Relaxed structures from a DFT study of an O vacancy holding one H in amorphous In-Ga-Zn oxide (In:Ga:Zn = 3:1:2)

They can include metastable forms and reference structures, such as a clean host or a free molecule. Learned potentials proposed many of the starting structures, and made any amorphous part.

A periodic cell (Ga12HIn36O95Zn24, charge +1), relaxed in r2SCAN:
168
Lattice="12.9333 0 0 0 12.9333 0 0 0 12.9333" pbc="T T T"
O 4.814 8.464 0.023
O 4.038 11.497 0.011
O 7.12 6.729 0.21
O 8.01 4.127 0.272
O 7.09 10.617 0.348
Ga 1.058 4.875 0.439
Zn 3.33 2.519 0.619
O 7.641 0.758 0.659
In 6.102 4.792 0.761
O 10.659 12.681 0.879
O 10.285 2.982 0.95
O 4.304 5.645 1.015
O 12.222 5.093 1.066
In 8.903 11.561 1.104
Zn 11.159 6.728 1.214
O 0.177 0.574 1.282
O 1.77 6.497 1.323
Zn 8.501 7.754 1.26
Ga 12.824 11.681 1.268
O 12.112 8.457 1.399
In 1.275 8.623 1.412
Zn 5.927 9.265 1.36
O 1.967 3.665 1.495
O 9.629 9.62 1.641
O 1.655 10.981 1.932
In 3.6 11.825 2.01
O 3.111 1.003 2.103
In 10.885 1.371 2.197
In 8.918 4.267 2.232
O 5.595 12.631 2.157
O 9.548 6.371 2.267
Ga 7.251 1.028 2.53
O 7.157 8.391 2.625
In 3.098 5.327 2.675
Ga 11.127 9.414 2.686
O 4.745 10.074 2.778
O 8.754 2.17 2.853
O 6.884 4.855 2.876
O 12.178 10.883 2.86
In 1.221 1.393 2.954
O 8.055 12.202 2.962
O 12.46 2.505 3.18
In 12.463 4.548 3.287
O 6.005 2.095 3.427
Zn 4.146 1.954 3.487
O 1.638 8.661 3.465
H 4.013 3.859 3.554
In 6.235 11.285 3.725
O 10.394 4.316 3.797
O 12.131 6.607 3.758
O 4.255 6.774 3.756
In 6.418 6.753 3.799
O 10.693 0.298 3.972
Zn 8.458 8.905 4.016
O 1.454 5.192 4.089
In 1.044 10.743 4.135
In 3.694 8.771 4.224
O 10.424 8.863 4.283
In 10.177 6.382 4.394
O 0.719 12.827 4.538
O 2.494 1.993 4.605
Zn 9.521 2.541 4.633
In 6.459 3.588 4.804
In 9.061 12.237 4.845
O 8.286 7.101 4.89
O 3.077 10.693 4.855
In 0.741 7.333 4.956
O 7.752 10.402 5.032
O 7.992 0.958 5.309
O 5.543 8.371 5.362
O 5.488 12.261 5.417
In 2.2 3.845 5.51
O 6.168 5.542 5.62
In 11.848 0.527 5.71
O 8.329 3.799 5.713
Zn 11.184 9.892 5.727
O 0.185 9.656 5.751
Zn 1.925 0.601 5.96
O 2.567 7.61 5.973
O 10.721 2.207 6.107
In 4.446 6.623 6.223
Ga 4.104 11.376 6.23
O 10.54 11.714 6.281
O 5.566 2.606 6.498
O 0.398 3.713 6.494
O 10.312 5.926 6.548
O 3.61 4.749 6.618
In 6.525 0.766 6.721
In 8.074 5.751 6.656
In 6.817 9.287 6.739
O 12.843 6.853 6.903
O 2.918 12.4 7.117
O 0.29 0.69 7.319
O 2.916 2.221 7.393
In 9.267 2.75 7.441
In 12.006 4.901 7.472
O 4.915 10.272 7.518
Zn 10.947 7.472 7.637
O 10.938 9.349 7.608
Ga 4.427 3.437 7.725
O 7.662 7.58 7.696
Zn 0.211 9.848 7.708
Zn 0.94 2.442 7.837
Zn 1.654 7.132 7.784
O 7.755 10.684 8.019
O 8.073 1.233 8.11
O 4.454 7.477 8.177
In 9.862 11.022 8.225
O 5.349 0.099 8.375
Ga 3.607 0.731 8.351
O 8.432 4.476 8.39
O 5.352 4.746 8.706
O 10.97 3.393 8.755
O 1.618 8.836 8.771
In 3.635 9.287 8.921
O 2.379 5.775 8.987
Zn 0.455 12.735 9.127
O 12.764 10.954 9.225
In 6.091 11.254 9.224
Ga 4.184 6.029 9.283
O 10.022 6.881 9.3
Ga 8.27 7.423 9.421
O 12.445 5.706 9.476
O 2.283 0.468 9.622
O 4.198 2.521 9.621
O 0.934 3.239 9.596
Zn 9.92 4.834 9.614
O 9.961 12.411 9.64
Zn 6.976 4.32 9.686
In 8.298 0.823 10.085
Ga 1.096 5.049 10.073
Zn 11.976 2.526 10.198
O 5.14 9.697 10.33
Zn 2.413 2.361 10.402
O 7.478 6.082 10.48
O 7.777 8.74 10.593
O 2.631 10.722 10.596
O 7.102 2.62 10.685
O 12.551 0.721 10.788
Zn 11.37 6.797 10.762
In 0.769 9.762 10.761
O 7.18 12.09 10.824
O 4.492 6.59 10.976
Ga 5.341 2.315 11.116
O 12.182 8.442 11.15
O 9.763 1.535 11.394
Zn 7.98 10.408 11.409
In 3.062 12.615 11.425
O 4.964 0.554 11.451
O 10.365 5.033 11.512
In 6.176 7.715 11.496
In 10.903 12.591 11.561
O 1.748 5.38 11.759
O 12.716 3.248 12.029
Zn 3.79 9.796 11.98
O 9.711 10.881 12.054
O 2.328 1.533 12.174
Zn 8.634 5.854 12.152
O 2.062 8.694 12.424
Zn 0.416 1.463 12.499
O 12.54 10.944 12.519
In 3.231 6.842 12.61
In 10.967 9.311 12.575
Zn 8.575 2.31 12.712
Ga 11.239 3.98 12.741
O 9.954 7.442 12.685
O 4.983 3.141 12.752
In 6.049 12.442 12.87

A periodic cell (Ga12HIn36O95Zn24, charge +1), relaxed in HSE06:
168
Lattice="12.9333 0 0 0 12.9333 0 0 0 12.9333" pbc="T T T"
O 4.858 8.472 0.011
O 4.069 11.506 0.028
O 7.128 6.692 0.207
O 8.004 4.115 0.284
Ga 1.079 4.889 0.447
O 7.109 10.647 0.353
Zn 3.313 2.502 0.607
O 7.58 0.803 0.669
In 6.103 4.77 0.769
O 10.538 12.786 0.802
O 10.288 2.997 0.954
O 4.322 5.652 1.007
O 12.239 5.095 1.057
In 8.909 11.558 1.106
Zn 11.159 6.728 1.208
O 0.163 0.525 1.293
O 1.794 6.481 1.337
Zn 8.511 7.722 1.26
Ga 0.032 11.623 1.286
O 12.126 8.438 1.431
In 1.278 8.568 1.44
Zn 5.943 9.28 1.371
O 1.991 3.681 1.481
O 9.673 9.652 1.638
O 1.727 10.978 1.987
In 3.641 11.828 2.017
O 3.094 0.99 2.118
In 10.88 1.366 2.187
In 8.918 4.258 2.233
O 5.598 12.64 2.187
O 9.563 6.344 2.267
Ga 7.242 1.042 2.539
O 7.181 8.368 2.616
In 3.123 5.318 2.668
Ga 11.152 9.429 2.696
O 4.779 10.082 2.805
O 8.754 2.175 2.855
O 6.889 4.857 2.874
O 12.235 10.87 2.855
In 1.207 1.349 2.97
O 8.056 12.208 2.953
O 12.474 2.503 3.123
In 12.462 4.533 3.268
O 5.996 2.118 3.433
Zn 4.136 1.937 3.495
O 1.644 8.643 3.481
H 4.002 3.877 3.572
O 4.272 6.78 3.736
In 6.245 11.309 3.745
O 10.403 4.307 3.792
O 12.137 6.574 3.78
In 6.429 6.747 3.796
O 10.705 0.295 3.96
Zn 8.468 8.898 4.02
O 1.456 5.178 4.069
In 3.712 8.762 4.226
In 1.07 10.732 4.166
O 10.435 8.878 4.279
In 10.186 6.36 4.389
O 2.475 1.997 4.605
Zn 9.521 2.545 4.635
O 0.715 12.818 4.556
In 6.467 3.59 4.812
In 9.063 12.252 4.824
O 8.305 7.08 4.877
In 0.771 7.274 4.94
O 3.088 10.659 4.878
O 7.75 10.402 5.024
O 7.961 0.936 5.286
O 5.552 8.348 5.365
O 5.481 12.267 5.422
In 2.193 3.846 5.494
O 6.179 5.541 5.615
In 11.837 0.506 5.718
O 8.33 3.801 5.717
Zn 11.191 9.896 5.738
O 0.188 9.71 5.778
Zn 1.914 0.61 5.979
O 2.578 7.576 5.955
O 10.697 2.165 6.111
In 4.454 6.606 6.214
Ga 4.106 11.378 6.236
O 10.514 11.724 6.269
O 5.562 2.611 6.492
O 0.407 3.746 6.5
O 10.323 5.934 6.548
O 3.609 4.738 6.59
In 8.086 5.759 6.645
In 6.518 0.78 6.713
In 6.811 9.284 6.729
O 12.851 6.871 6.89
O 2.927 12.407 7.117
O 0.275 0.7 7.322
O 2.909 2.217 7.393
In 9.278 2.769 7.443
In 12.021 4.933 7.47
O 4.918 10.26 7.501
Zn 10.934 7.495 7.632
O 10.9 9.37 7.609
Ga 4.41 3.432 7.71
O 7.666 7.582 7.685
Zn 0.247 9.878 7.718
Zn 0.933 2.458 7.829
Zn 1.659 7.151 7.779
O 7.736 10.673 8.01
O 8.064 1.269 8.088
O 4.45 7.457 8.16
In 9.824 11.034 8.201
O 5.349 0.094 8.359
Ga 3.606 0.735 8.361
O 8.439 4.494 8.376
O 10.975 3.421 8.734
O 5.312 4.726 8.719
O 1.654 8.854 8.77
In 3.657 9.267 8.899
O 2.368 5.779 8.984
Zn 0.444 12.736 9.141
O 12.78 10.946 9.244
In 6.086 11.259 9.21
Ga 4.168 6.028 9.281
O 10.012 6.909 9.304
Ga 8.255 7.435 9.417
O 12.445 5.717 9.469
O 2.286 0.446 9.627
O 4.174 2.494 9.617
O 0.929 3.244 9.599
Zn 9.931 4.86 9.602
O 9.902 12.407 9.621
Zn 6.968 4.323 9.653
In 8.244 0.839 10.055
Ga 1.091 5.054 10.072
Zn 11.969 2.538 10.196
O 5.093 9.757 10.301
Zn 2.39 2.333 10.403
O 7.482 6.082 10.471
O 7.059 2.623 10.643
O 7.72 8.746 10.579
Zn 11.373 6.824 10.749
O 2.586 10.733 10.68
O 12.499 0.706 10.79
In 0.757 9.781 10.793
O 7.17 12.092 10.807
O 4.48 6.624 10.96
Ga 5.318 2.316 11.11
O 12.208 8.442 11.194
O 9.704 1.562 11.342
Zn 7.989 10.414 11.408
In 3.072 12.61 11.436
O 4.957 0.559 11.468
O 10.375 5.045 11.514
In 6.19 7.673 11.517
In 10.816 12.64 11.541
O 1.735 5.392 11.759
O 12.686 3.215 12.023
Zn 3.797 9.8 11.994
O 9.734 10.87 12.039
Zn 8.636 5.829 12.148
O 2.301 1.501 12.177
Zn 0.386 1.429 12.502
O 2.094 8.67 12.484
In 3.249 6.844 12.614
In 10.987 9.323 12.605
O 12.584 10.887 12.583
Zn 8.584 2.295 12.735
O 4.961 3.153 12.737
Ga 11.244 3.988 12.744
O 9.953 7.465 12.7
In 6.056 12.454 12.872

A periodic cell (Ga12HIn36O95Zn24, charge -1), relaxed in r2SCAN:
168
Lattice="12.9333 0 0 0 12.9333 0 0 0 12.9333" pbc="T T T"
O 4.801 8.534 0.007
O 4.011 11.519 0.031
In 6.03 12.423 0.004
O 7.359 7.116 0.09
O 7.706 4.082 0.441
Ga 0.976 4.946 0.429
O 7.098 10.6 0.403
O 7.578 0.786 0.728
Zn 3.212 2.586 0.664
In 5.706 4.401 0.758
O 10.163 3.009 0.98
O 12.133 5.056 1
O 4.434 5.962 0.989
O 10.666 12.628 0.969
Zn 11.175 6.72 1.113
In 8.905 11.515 1.147
O 0.129 0.593 1.271
O 1.76 6.507 1.296
Ga 12.704 11.712 1.304
Zn 8.487 7.875 1.4
O 12.134 8.45 1.371
In 1.297 8.665 1.421
Zn 5.932 9.153 1.387
O 1.649 3.649 1.517
O 9.648 9.534 1.587
O 1.592 10.927 1.932
In 3.565 11.765 2.043
O 3.038 0.873 2.065
O 4.308 3.499 2.104
In 10.805 1.393 2.23
O 9.591 6.434 2.187
O 5.571 12.59 2.215
In 8.812 4.308 2.266
Ga 7.263 0.999 2.609
In 3.176 5.294 2.568
O 7.081 8.346 2.746
Ga 11.118 9.342 2.684
O 4.728 10.033 2.763
In 1.204 1.377 2.94
O 8.756 2.155 2.914
O 12.131 10.835 2.887
O 8.058 12.168 2.999
In 12.569 4.464 3.214
Zn 4.206 1.922 3.316
O 12.402 2.43 3.27
O 1.685 8.605 3.471
In 6.532 6.345 3.553
O 6.079 1.927 3.672
O 10.41 4.32 3.724
O 12.226 6.505 3.722
In 6.233 11.213 3.74
O 4.323 6.654 3.81
O 10.689 0.248 3.975
O 1.61 5.137 4.05
In 1.053 10.711 4.136
In 3.754 8.709 4.199
Zn 8.378 8.765 4.163
In 10.257 6.357 4.339
O 10.418 8.782 4.28
O 2.524 1.98 4.509
O 0.725 12.798 4.532
H 4.352 3.801 4.614
Zn 9.524 2.625 4.651
O 8.327 6.939 4.825
O 3.089 10.646 4.848
In 0.849 7.176 4.909
In 9.083 12.186 4.877
O 7.789 10.363 5.05
In 6.243 3.455 5.095
O 5.489 8.442 5.422
O 8.082 0.89 5.486
In 2.473 3.827 5.503
O 5.545 12.14 5.487
In 11.858 0.562 5.676
O 8.261 3.732 5.735
O 6.218 5.518 5.674
O 0.183 9.653 5.735
Zn 11.185 9.861 5.71
Zn 1.972 0.631 5.902
O 2.593 7.551 5.98
O 10.75 2.271 6.101
In 4.513 6.609 6.185
Ga 4.093 11.313 6.246
O 10.591 11.7 6.298
O 0.556 3.799 6.42
O 10.351 5.876 6.503
In 8.123 5.725 6.634
In 6.587 0.605 6.839
In 6.783 9.319 6.763
O 5.683 2.498 6.857
O 3.623 4.807 6.902
O 12.856 6.812 6.884
O 2.915 12.392 7.084
O 0.295 0.752 7.278
O 2.926 2.182 7.294
In 9.231 2.702 7.44
In 12.024 4.829 7.385
Zn 10.978 7.438 7.596
O 7.708 7.605 7.623
O 10.905 9.314 7.578
Zn 0.263 9.905 7.642
O 4.898 10.259 7.581
Zn 0.999 2.495 7.761
Zn 1.657 7.153 7.752
Ga 4.431 3.399 7.873
O 7.74 10.784 7.97
O 8.126 1.174 8.209
O 4.524 7.434 8.154
In 9.878 11.003 8.222
Ga 3.599 0.703 8.34
O 5.332 0.016 8.446
O 8.448 4.469 8.398
O 10.99 3.37 8.7
O 1.652 8.884 8.724
In 3.68 9.196 8.94
O 5.301 4.647 8.983
O 2.313 5.902 9.074
O 12.784 11.019 9.119
Zn 0.445 12.804 9.072
O 10.002 6.872 9.243
Ga 4.152 6.022 9.274
In 6.112 11.201 9.283
Ga 8.262 7.449 9.367
O 4.147 2.35 9.518
O 0.97 3.272 9.549
O 12.335 5.66 9.536
O 2.262 0.471 9.621
Zn 9.99 4.842 9.601
O 9.953 12.328 9.701
Zn 7.048 4.349 9.758
Zn 12.001 2.525 10.127
Ga 1.038 5.076 10.077
In 8.307 0.761 10.17
Zn 2.388 2.365 10.424
O 7.749 8.861 10.408
O 5.131 9.68 10.367
O 7.418 6.171 10.451
O 2.661 10.778 10.598
O 7.113 2.599 10.734
Zn 11.37 6.95 10.679
In 0.811 9.862 10.668
O 12.527 0.723 10.758
O 4.405 6.811 10.89
O 12.164 8.654 10.908
O 7.157 12.058 10.901
Ga 5.319 2.291 10.983
In 6.162 7.82 11.443
O 4.963 0.581 11.524
O 9.707 1.428 11.532
O 9.958 4.718 11.526
Zn 7.994 10.375 11.476
In 3.052 12.665 11.457
In 10.922 12.558 11.593
O 1.696 5.394 11.759
O 12.574 3.229 11.935
Zn 3.76 9.834 11.994
Zn 8.596 5.956 12.143
O 9.716 10.856 12.111
O 2.265 1.562 12.19
O 4.594 3.357 12.273
O 10.32 7.302 12.365
O 2.018 8.731 12.405
Zn 0.353 1.497 12.497
In 11.043 9.309 12.518
O 12.512 11.008 12.518
In 3.199 6.902 12.556
Zn 8.476 2.354 12.729
Ga 11.111 3.938 12.698

A periodic cell (Ga12HIn36O95Zn24, charge -1), relaxed in HSE06:
168
Lattice="12.9333 0 0 0 12.9333 0 0 0 12.9333" pbc="T T T"
O 4.851 8.527 0.027
O 7.423 7.219 0.052
O 4.059 11.534 0.052
O 7.695 4.159 0.407
Ga 1.003 4.853 0.438
O 7.134 10.649 0.398
O 7.389 0.985 0.719
Zn 3.179 2.519 0.662
In 5.686 4.305 0.738
O 10.442 12.805 0.845
O 10.125 3.053 0.989
O 12.161 5.046 1.003
O 4.493 5.923 0.959
Zn 11.199 6.714 1.108
In 8.939 11.454 1.172
O 0.111 0.51 1.273
O 1.814 6.384 1.33
Ga 0.042 11.611 1.297
Zn 8.551 7.883 1.398
O 12.185 8.422 1.41
Zn 5.979 9.159 1.405
O 1.569 3.476 1.471
In 1.336 8.521 1.48
O 9.715 9.543 1.623
O 1.712 10.88 1.97
O 3.025 0.851 2.09
O 4.266 3.502 2.089
In 3.633 11.774 2.052
In 10.743 1.391 2.225
O 9.627 6.437 2.199
O 5.586 12.601 2.246
In 8.772 4.34 2.276
Ga 7.234 1.037 2.607
In 3.26 5.307 2.593
O 7.138 8.332 2.75
Ga 11.188 9.348 2.707
O 4.777 10.043 2.801
O 12.224 10.827 2.841
In 1.177 1.392 2.911
O 8.74 2.179 2.921
O 8.059 12.196 2.962
O 12.358 2.415 3.23
In 12.535 4.434 3.187
Zn 4.174 1.946 3.332
O 1.702 8.555 3.511
In 6.6 6.342 3.55
O 6.052 1.983 3.658
O 10.394 4.335 3.723
O 12.251 6.448 3.752
O 4.377 6.676 3.791
In 6.253 11.254 3.767
O 10.696 0.2 3.935
O 1.635 5.086 4.012
In 1.087 10.72 4.143
In 3.792 8.709 4.209
Zn 8.434 8.784 4.167
In 10.28 6.362 4.349
O 10.481 8.8 4.293
O 2.481 1.998 4.499
O 0.724 12.806 4.515
Zn 9.525 2.677 4.644
H 4.345 3.837 4.593
O 8.364 6.953 4.839
In 0.913 7.045 4.894
O 3.086 10.592 4.888
In 9.074 12.216 4.854
O 7.795 10.377 5.036
In 6.249 3.453 5.111
O 7.985 0.853 5.428
In 2.461 3.817 5.51
O 5.487 8.437 5.458
O 5.508 12.129 5.5
In 11.84 0.527 5.653
O 6.242 5.515 5.657
O 8.258 3.732 5.761
O 0.184 9.826 5.78
Zn 11.191 9.884 5.788
Zn 1.948 0.636 5.896
O 2.61 7.485 5.976
O 10.702 2.198 6.086
In 4.541 6.585 6.178
Ga 4.085 11.287 6.276
O 10.552 11.751 6.303
O 0.552 3.871 6.449
O 10.365 5.883 6.513
In 8.138 5.739 6.631
In 6.562 0.6 6.835
O 5.654 2.489 6.847
In 6.794 9.329 6.766
O 3.635 4.781 6.887
O 12.855 6.874 6.876
O 2.869 12.356 7.073
O 0.258 0.765 7.267
O 2.885 2.158 7.282
In 9.245 2.722 7.443
In 12.044 4.908 7.434
O 10.534 9.301 7.504
Zn 10.946 7.488 7.592
O 7.67 7.593 7.63
Zn 0.606 10.099 7.58
O 4.895 10.24 7.602
Zn 0.952 2.511 7.746
Zn 1.656 7.175 7.758
Ga 4.403 3.37 7.875
O 7.662 10.844 7.949
O 4.552 7.378 8.141
O 8.127 1.185 8.168
In 9.775 11.061 8.192
Ga 3.546 0.677 8.329
O 5.287 0.008 8.415
O 8.436 4.48 8.392
O 10.986 3.405 8.683
O 1.761 8.922 8.703
O 5.241 4.599 9.031
In 3.777 9.114 8.975
O 2.304 5.905 9.078
O 12.843 11.011 9.066
Zn 0.375 12.839 9.088
Ga 4.138 6.004 9.282
O 9.997 6.88 9.253
In 6.084 11.236 9.299
Ga 8.257 7.465 9.362
O 4.092 2.317 9.501
O 12.358 5.679 9.54
O 2.235 0.417 9.621
O 0.943 3.264 9.555
Zn 9.966 4.856 9.6
Zn 7.022 4.364 9.734
O 9.905 12.329 9.71
In 8.267 0.801 10.133
Zn 11.95 2.538 10.148
Ga 1.045 5.063 10.089
Zn 2.336 2.305 10.415
O 7.4 6.187 10.445
O 7.728 8.891 10.374
O 5.129 9.73 10.397
In 0.805 9.882 10.628
O 7.053 2.6 10.677
Zn 11.358 6.961 10.691
O 2.629 10.748 10.715
O 12.457 0.713 10.767
Ga 5.279 2.255 10.948
O 4.384 6.898 10.852
O 12.236 8.632 10.929
O 7.179 12.077 10.887
O 9.665 1.527 11.448
In 6.175 7.853 11.445
O 4.962 0.53 11.46
O 9.996 4.781 11.53
Zn 8.044 10.398 11.452
In 3.061 12.633 11.458
In 10.821 12.627 11.618
O 1.717 5.343 11.774
O 12.538 3.202 11.953
Zn 8.555 5.935 12.15
Zn 3.748 9.815 12.078
O 9.773 10.821 12.114
O 2.233 1.487 12.176
O 4.564 3.277 12.276
O 10.366 7.35 12.39
Zn 0.325 1.468 12.516
O 2.073 8.644 12.51
In 11.128 9.317 12.534
In 3.239 6.851 12.561
O 12.568 10.973 12.556
Zn 8.467 2.384 12.734
Ga 11.1 3.952 12.714
In 6.052 12.455 12.928

A periodic cell (Ga12HIn36O95Zn24, charge +1), relaxed in r2SCAN:
168
Lattice="12.9333 0 0 0 12.9333 0 0 0 12.9333" pbc="T T T"
O 4.799 8.469 0.085
O 4.049 11.551 0.114
In 6.033 12.545 0.097
O 7.122 6.738 0.216
O 8.036 4.115 0.278
Ga 1.003 4.797 0.333
Zn 3.496 2.602 0.419
O 7.041 10.683 0.41
In 6.123 4.841 0.746
O 7.67 0.759 0.841
O 10.346 2.95 0.947
O 4.289 5.657 1.024
O 10.745 12.653 0.964
O 12.202 5.164 1.102
In 8.907 11.604 1.134
O 1.697 6.569 1.24
Zn 11.143 6.773 1.183
O 0.218 0.662 1.265
Zn 8.484 7.787 1.277
Ga 12.745 11.764 1.315
O 12.086 8.501 1.429
In 1.24 8.718 1.429
Zn 5.889 9.315 1.415
O 2.094 3.748 1.465
O 3.229 1.134 1.736
O 9.615 9.639 1.653
O 1.571 10.972 1.954
In 3.507 11.844 2.111
In 11.033 1.394 2.24
In 8.934 4.315 2.228
O 9.553 6.42 2.287
O 5.584 12.714 2.367
In 1.457 1.9 2.529
In 2.974 5.562 2.59
O 7.139 8.414 2.65
Ga 11.11 9.465 2.708
Ga 7.351 1.06 2.804
O 8.826 2.254 2.923
O 6.902 4.904 2.856
O 4.715 10.093 2.864
O 12.144 10.939 2.944
O 8.11 12.12 2.998
O 12.579 2.613 3.145
O 5.957 2.277 3.315
In 12.485 4.658 3.265
Zn 4.357 1.296 3.361
O 1.648 8.657 3.478
O 10.439 4.401 3.788
O 4.269 6.711 3.788
O 12.176 6.661 3.847
In 6.443 6.752 3.819
In 6.254 11.268 3.807
H 3.304 12.675 3.888
O 10.746 0.415 4.049
O 1.522 5.153 4.026
Zn 8.445 8.942 4.032
In 1.024 10.787 4.221
O 2.673 2.173 4.306
In 3.687 8.72 4.258
O 10.412 8.875 4.299
In 10.196 6.467 4.403
Zn 9.73 2.704 4.605
In 6.491 3.554 4.838
In 9.114 12.314 4.847
O 8.289 7.129 4.914
O 0.682 12.776 4.881
O 7.669 0.834 5.003
In 0.694 7.491 5.06
O 2.951 10.442 5.124
O 7.768 10.399 5.106
Zn 2.37 0.587 5.45
O 5.538 8.337 5.4
In 2.201 3.834 5.488
O 5.447 12.107 5.534
O 6.203 5.519 5.633
O 8.366 3.793 5.701
O 0.137 9.586 5.791
Zn 11.14 9.902 5.763
In 11.9 0.541 5.874
O 2.556 7.5 6.01
O 10.673 2.176 6.15
In 4.471 6.592 6.262
Ga 4.031 11.261 6.334
O 10.511 11.726 6.306
O 0.388 3.689 6.44
O 5.638 2.561 6.544
O 3.687 4.685 6.531
O 10.321 5.947 6.548
In 6.492 0.662 6.712
In 8.101 5.777 6.66
In 6.809 9.291 6.765
O 12.831 6.866 6.982
O 2.877 12.493 6.995
O 2.91 2.202 7.239
In 9.186 2.763 7.434
In 12.01 4.885 7.448
O 10.905 9.356 7.643
O 4.878 10.222 7.637
Zn 1.021 2.377 7.727
Ga 4.448 3.409 7.699
Zn 10.946 7.47 7.688
O 7.655 7.59 7.73
Zn 1.681 7.078 7.823
Zn 0.185 9.747 7.774
O 12.722 0.907 7.859
O 8.148 1.067 7.976
O 7.717 10.687 8.064
O 4.419 7.425 8.21
In 9.81 11.034 8.238
Ga 3.579 0.723 8.29
O 5.315 0.065 8.397
O 8.437 4.513 8.389
O 10.896 3.394 8.675
O 5.319 4.719 8.732
O 1.625 8.768 8.853
O 2.365 5.64 8.951
In 3.636 9.21 9.036
Zn 0.515 12.616 9.205
Ga 4.143 5.981 9.322
O 10.012 6.885 9.337
O 12.79 10.871 9.287
In 6.054 11.231 9.277
Zn 11.954 2.064 9.54
O 4.162 2.449 9.495
O 0.856 3.186 9.541
O 12.406 5.666 9.476
Ga 8.266 7.45 9.458
O 2.306 0.417 9.602
Zn 9.962 4.823 9.631
O 9.985 12.424 9.645
Zn 6.982 4.38 9.673
In 8.274 0.793 10.036
Ga 1.049 4.976 10.067
Zn 2.365 2.344 10.302
O 5.148 9.659 10.421
O 7.094 2.591 10.468
O 7.461 6.106 10.506
O 7.788 8.765 10.642
O 2.659 10.76 10.655
O 12.508 0.724 10.825
Zn 11.391 6.802 10.771
In 0.796 9.749 10.848
O 7.133 12.114 10.844
Ga 5.362 2.336 10.971
O 4.451 6.665 10.967
O 12.187 8.432 11.217
O 9.644 1.426 11.466
O 10.392 5.024 11.532
In 6.156 7.751 11.524
Zn 7.909 10.444 11.477
In 3.096 12.661 11.474
O 4.973 0.65 11.575
In 10.877 12.586 11.602
O 1.754 5.433 11.71
O 2.325 1.607 12.082
Zn 3.808 9.85 12.067
O 9.664 10.91 12.095
Zn 8.649 5.862 12.155
O 0.015 3.405 12.294
Zn 0.407 1.511 12.41
O 2.064 8.76 12.445
O 5.025 3.355 12.496
In 3.187 6.873 12.593
In 10.938 9.338 12.593
O 12.514 10.967 12.558
Ga 11.289 3.972 12.738
O 9.918 7.465 12.688
Zn 8.624 2.255 12.855
